Relaxed structures: P63/mmc Sr(0001) on P42/mnm IrO2(110)

6 cells of Sr(0001) on 5 of IrO2(110), with [11-20] along [1-1-2]; the film is strained by +4.5% and +0.6% in the plane and −0.9% along its normal. The learned potential PET-MAD placed the film on the substrate, for up to three pairs of terminations. DFT then relaxed up to 6 Å on each side of the interface, with the rest of the substrate held and the rest of the film rigid, and the same atoms of each slab alone.

The interface (Ir40O80Sr24), relaxed in r2SCAN+rVV10:
144
Lattice="-6.3177 6.3217 0 -9.4765 -6.3217 0 0 0 38.4" pbc="T T F"
O -9.477 -6.303 7.261
O -12.636 0.019 7.261
O -9.477 0.019 7.261
O -6.318 0.019 7.261
O -3.159 0.019 7.261
O -11.056 -4.347 8.373
O -7.897 -4.347 8.373
O -11.056 -1.941 8.368
O -7.897 -1.941 8.368
O -4.738 -1.941 8.368
Ir -14.214 0.018 8.408
Ir -11.056 0.018 8.408
Ir -7.897 0.017 8.408
Ir -4.738 0.017 8.408
Ir -1.579 0.017 8.408
O -11.056 1.975 8.373
O -7.897 1.975 8.373
O -4.738 1.975 8.373
O -7.897 4.38 8.368
O -4.738 4.38 8.368
Ir -12.635 -3.143 8.494
Ir -9.477 -3.143 8.494
Ir -6.318 -3.143 8.494
Ir -9.477 3.179 8.494
Ir -6.318 3.179 8.494
O -9.477 -6.309 9.659
O -12.636 0.012 9.659
O -9.477 0.012 9.659
O -6.318 0.012 9.659
O -3.16 0.012 9.659
O -9.477 -3.18 10.411
O -6.318 -3.18 10.411
O -9.477 3.142 10.411
O -6.318 3.142 10.411
O -3.159 3.142 10.411
O -7.898 -5.111 11.605
Ir -11.056 -3.163 11.609
Ir -7.897 -3.163 11.609
O -14.215 -1.217 11.597
O -11.056 -1.217 11.597
O -7.897 -1.217 11.597
O -4.738 -1.217 11.597
Ir -12.635 -0.001 11.604
Ir -9.476 -0.001 11.604
Ir -6.317 -0.001 11.604
Ir -3.159 -0.001 11.604
O -11.057 1.211 11.605
O -7.898 1.211 11.605
O -4.739 1.211 11.605
O -1.58 1.211 11.605
Ir -11.056 3.159 11.609
Ir -7.897 3.159 11.609
Ir -4.739 3.159 11.609
O -7.897 5.105 11.597
Ir -6.317 6.32 11.604
O -9.477 -3.161 12.829
O -6.318 -3.161 12.829
O -9.476 3.161 12.829
O -6.318 3.161 12.829
O -3.159 3.161 12.829
O -12.635 0 13.571
O -9.477 0 13.571
O -6.318 0 13.571
O -3.159 0 13.571
O 0 0 13.571
O -11.055 -4.376 14.785
O -7.897 -4.374 14.787
Ir -12.632 -3.162 14.789
Ir -9.476 -3.164 14.793
Ir -6.319 -3.161 14.794
O -7.898 -1.95 14.791
O -11.053 -1.949 14.786
O -4.741 -1.948 14.79
Ir -14.208 0.002 14.78
Ir -11.056 -0.001 14.784
Ir -7.905 -0.003 14.782
Ir -4.743 0.002 14.771
Ir -1.576 -0.003 14.77
O -11.061 1.946 14.784
O -7.904 1.947 14.79
O -4.741 1.95 14.78
Ir -9.483 3.159 14.792
Ir -6.319 3.159 14.788
O -7.898 4.37 14.784
O -4.734 4.373 14.791
O -9.474 -6.319 15.95
O -12.629 -0.009 15.979
O -9.483 0.01 15.982
O -6.321 0 15.953
O -3.159 0.001 15.956
O -6.323 3.153 16.745
O -9.477 -3.172 16.762
O -6.322 -3.162 16.766
O -9.494 3.154 16.759
O -3.15 3.151 16.754
Ir -11.056 -3.225 17.982
Ir -7.901 -3.171 17.977
Ir -4.746 -3.12 17.99
Ir -6.321 0.009 18.044
Ir -3.165 -0.013 17.997
O -4.741 1.226 18.033
Ir -7.9 3.101 17.967
Ir -4.745 3.196 17.962
O -7.906 5.072 18.033
Ir -6.326 6.287 18.036
O -7.902 -5.126 18.052
O -14.217 -1.202 18.124
O -11.062 -1.243 18.123
O -7.901 -1.219 18.068
O -4.745 -1.183 18.078
Ir -12.641 -0.014 18.122
Ir -9.482 -0.011 18.128
O -11.06 1.219 18.126
O -7.905 1.177 18.131
O -1.582 1.16 18.066
O -6.32 3.15 19.282
O -3.189 3.084 19.278
O -9.453 3.209 19.289
O -6.354 -3.202 19.371
O -9.453 -3.147 19.364
Sr -8.25 -5.013 20.429
Sr -4.758 1.624 20.436
Sr -7.869 4.688 20.437
Sr -11.276 -1.848 20.518
Sr -7.57 -1.351 20.453
Sr -10.854 1.813 20.531
Sr -1.69 1.486 24.192
Sr -4.824 4.679 24.201
Sr -6.955 -3.766 24.402
Sr -10.08 -0.592 24.401
Sr -5.914 0.425 24.411
Sr -9.081 3.598 24.431
Sr -8.787 -5.607 27.831
Sr -11.946 -2.446 27.831
Sr -7.734 -1.392 27.831
Sr -3.522 -0.339 27.831
Sr -10.893 1.768 27.831
Sr -6.681 2.822 27.831
Sr -6.964 -3.805 31.24
Sr -10.123 -0.644 31.24
Sr -5.911 0.41 31.24
Sr -1.699 1.463 31.24
Sr -9.07 3.57 31.24
Sr -4.858 4.624 31.24

The strained slab of P63/mmc Sr(0001) alone (Sr24), relaxed in r2SCAN+rVV10:
24
Lattice="-6.3177 6.3217 0 -9.4765 -6.3217 0 0 0 24" pbc="T T F"
Sr -8.734 -5.538 6.844
Sr -11.889 -2.375 6.846
Sr -7.676 -1.325 6.847
Sr -3.466 -0.272 6.845
Sr -10.838 1.833 6.849
Sr -6.625 2.891 6.846
Sr -6.928 -3.735 10.262
Sr -10.085 -0.572 10.262
Sr -5.876 0.483 10.262
Sr -1.663 1.534 10.26
Sr -9.035 3.644 10.261
Sr -4.823 4.699 10.261
Sr -8.8 -5.59 13.747
Sr -11.959 -2.429 13.747
Sr -7.747 -1.376 13.747
Sr -3.535 -0.322 13.747
Sr -10.906 1.785 13.747
Sr -6.694 2.839 13.747
Sr -6.976 -3.788 17.156
Sr -10.135 -0.627 17.156
Sr -5.923 0.426 17.156
Sr -1.711 1.48 17.156
Sr -9.082 3.587 17.156
Sr -4.87 4.641 17.156
